Relaxed structures from a DFT study of a free-standing (001) film of 6 cation layers cut from antipolar orthorhombic (Pbca) HfO2; indexed on a 10.0 × 5.2 × 5.0 Å cell, at +1.5% biaxial strain, bare

They can include metastable forms, forms that only their symmetry keeps from distorting, and reference structures, such as a clean host or a free molecule. Many lattices were held, and may come from another functional. Learned potentials proposed many of the starting structures, and made any amorphous part.

A bulk crystal (HfO2), relaxed in r2SCAN+rVV10 with the lattice of the film's plane held:
{"group": "Pbca", "cell": {"a": 4.989, "b": 10.126, "c": 5.294}, "sites": [["Hf", "8c", 0.2458, 0.1157, 0.5352], ["O", "8c", 0.0021, 0.022, 0.2389], ["O", "8c", 0.1286, 0.7102, 0.8739]]}

A film (24 Hf and 48 O atoms), relaxed in r2SCAN+rVV10:
72
Lattice="5.2936 0 0 0 10.1261 0 0 0 28.8" pbc="T T F"
O 4.325 5.134 6.993
O 1.679 10.055 6.993
O 4.254 2.154 7.404
O 1.607 2.909 7.404
Hf 0.614 1.364 8.013
Hf 3.26 3.699 8.013
Hf 0.023 6.189 8.293
Hf 2.67 9 8.293
O 1.906 7.18 8.661
O 4.553 8.009 8.662
O 3.852 0.191 9.369
O 1.205 4.872 9.369
O 3.978 5.263 9.495
O 1.331 9.925 9.495
O 0.794 2.175 10.001
O 3.44 2.888 10.002
Hf 2.41 6.202 10.594
Hf 5.057 8.987 10.595
Hf 2.513 1.188 10.705
Hf 5.16 3.875 10.705
O 0.608 7.188 11.205
O 3.254 8.001 11.204
O 4.04 0.215 11.894
O 1.394 4.848 11.894
O 3.902 5.282 11.933
O 1.255 9.907 11.933
O 1.999 2.143 12.557
O 4.646 2.92 12.557
Hf 0.162 6.243 13.112
Hf 2.809 8.946 13.112
Hf 0.205 1.16 13.189
Hf 2.852 3.903 13.189
O 1.963 7.189 13.737
O 4.609 7.999 13.738
O 3.907 0.227 14.374
O 1.261 4.836 14.374
O 4.037 5.29 14.425
O 1.39 9.899 14.426
O 0.688 2.127 15.062
O 3.335 2.937 15.063
Hf 2.445 6.223 15.611
Hf 5.092 8.966 15.611
Hf 2.488 1.18 15.688
Hf 5.135 3.883 15.688
O 0.651 7.206 16.243
O 3.298 7.983 16.243
O 4.042 0.219 16.867
O 1.395 4.845 16.867
O 3.904 5.278 16.906
O 1.257 9.911 16.906
O 2.043 2.125 17.596
O 4.69 2.938 17.595
Hf 0.137 6.251 18.095
Hf 2.784 8.938 18.095
Hf 0.241 1.138 18.205
Hf 2.887 3.925 18.206
O 1.857 7.238 18.799
O 4.503 7.951 18.799
O 3.966 0.201 19.305
O 1.319 4.863 19.305
O 4.092 5.254 19.431
O 1.445 9.935 19.431
O 0.744 2.117 20.138
O 3.391 2.947 20.138
Hf 2.627 1.126 20.507
Hf 5.274 3.936 20.507
Hf 2.036 6.427 20.787
Hf 4.683 8.762 20.787
O 3.689 7.217 21.397
O 1.042 7.972 21.396
O 3.618 0.071 21.807
O 0.971 4.991 21.807

A film (24 Hf and 48 O atoms), relaxed in r2SCAN+rVV10:
72
Lattice="5.2936 0 0 0 10.1261 0 0 0 28.8" pbc="T T F"
O 4.361 5.121 7.008
O 1.715 10.063 7.008
O 4.275 2.131 7.416
O 1.628 2.927 7.416
Hf 0.648 1.371 8.023
Hf 3.295 3.687 8.023
Hf 0.037 6.188 8.316
Hf 2.684 8.996 8.316
O 1.918 7.176 8.681
O 4.564 8.008 8.681
O 3.849 0.182 9.407
O 1.202 4.876 9.407
O 3.977 5.259 9.505
O 1.331 9.925 9.506
O 0.806 2.179 10.014
O 3.453 2.88 10.014
Hf 2.42 6.198 10.619
Hf 5.067 8.986 10.619
Hf 2.512 1.183 10.728
Hf 5.159 3.875 10.728
O 0.621 7.186 11.228
O 3.267 7.998 11.228
O 4.044 0.213 11.928
O 1.397 4.845 11.928
O 3.91 5.279 11.947
O 1.263 9.905 11.947
O 1.995 2.14 12.578
O 4.641 2.917 12.578
Hf 0.183 6.244 13.137
Hf 2.83 8.94 13.137
Hf 0.2 1.156 13.21
Hf 2.846 3.902 13.21
O 1.993 7.183 13.756
O 4.639 8 13.757
O 3.919 0.215 14.429
O 1.272 4.843 14.429
O 4.042 5.289 14.425
O 1.395 9.895 14.425
O 0.667 2.124 15.077
O 3.314 2.934 15.078
Hf 2.481 6.235 15.645
Hf 5.128 8.949 15.645
Hf 2.442 1.16 15.695
Hf 5.089 3.898 15.695
O 0.686 7.168 16.24
O 3.332 8.017 16.24
O 4.014 0.236 16.944
O 1.367 4.823 16.943
O 3.9 5.272 16.902
O 1.253 9.913 16.902
O 1.951 2.117 17.579
O 4.598 2.942 17.579
Hf 0.286 6.252 18.142
Hf 2.933 8.933 18.142
Hf 0.127 1.18 18.192
Hf 2.774 3.879 18.191
O 2.103 7.158 18.661
O 4.75 8.026 18.661
O 4.05 5.32 19.302
O 1.404 9.864 19.303
O 3.96 0.215 19.563
O 1.313 4.843 19.563
O 0.655 2.189 20.052
O 3.302 2.87 20.051
Hf 2.235 1.05 20.558
Hf 4.881 4.008 20.558
Hf 2.698 6.4 20.664
Hf 0.052 8.784 20.664
O 0.884 7.067 21.123
O 3.531 8.118 21.123
O 1.114 0.016 21.792
O 3.761 5.042 21.792

A film (24 Hf and 48 O atoms), relaxed in r2SCAN+rVV10:
72
Lattice="5.2936 0 0 0 10.1261 0 0 0 28.7" pbc="T T F"
O 1.54 5.078 6.985
O 4.188 10.105 6.985
O 1.771 2.003 7.656
O 4.418 3.053 7.655
Hf 5.25 1.336 8.113
Hf 2.603 3.721 8.113
Hf 0.422 6.113 8.219
Hf 3.069 9.071 8.219
O 2.004 7.251 8.724
O 4.65 7.932 8.723
O 3.989 5.277 9.208
O 1.342 9.906 9.208
O 3.899 0.255 9.476
O 1.252 4.803 9.477
O 0.549 2.094 10.117
O 3.196 2.964 10.117
Hf 2.365 1.187 10.633
Hf 5.012 3.87 10.633
Hf 2.532 6.244 10.584
Hf 5.179 8.94 10.584
O 0.71 7.177 11.195
O 3.357 8.006 11.195
O 3.936 5.301 11.826
O 1.29 9.883 11.826
O 4.045 0.21 11.879
O 1.398 4.847 11.879
O 1.962 2.102 12.535
O 4.609 2.955 12.535
Hf 0.163 1.173 13.127
Hf 2.81 3.885 13.127
Hf 0.226 6.225 13.082
Hf 2.873 8.959 13.082
O 2.012 7.184 13.69
O 4.659 8 13.69
O 4.029 5.28 14.324
O 1.382 9.904 14.324
O 3.913 0.217 14.376
O 1.266 4.842 14.376
O 0.636 2.121 15.01
O 3.283 2.937 15.01
Hf 2.422 1.162 15.618
Hf 5.069 3.896 15.618
Hf 2.485 6.236 15.573
Hf 5.132 8.949 15.573
O 0.686 7.166 16.165
O 3.333 8.019 16.164
O 3.897 5.274 16.821
O 1.25 9.911 16.821
O 4.005 0.239 16.874
O 1.358 4.82 16.873
O 1.938 2.115 17.505
O 4.585 2.944 17.505
Hf 0.116 1.182 18.116
Hf 2.763 3.878 18.116
Hf 0.283 6.251 18.067
Hf 2.93 8.934 18.067
O 2.099 7.157 18.583
O 4.746 8.028 18.583
O 4.043 5.319 19.223
O 1.396 9.866 19.224
O 3.953 0.215 19.492
O 1.306 4.844 19.491
O 0.644 2.189 19.977
O 3.291 2.87 19.976
Hf 2.226 1.051 20.481
Hf 4.873 4.008 20.48
Hf 2.692 6.4 20.587
Hf 0.045 8.785 20.587
O 0.877 7.068 21.044
O 3.524 8.117 21.045
O 1.107 0.016 21.715
O 3.754 5.043 21.715
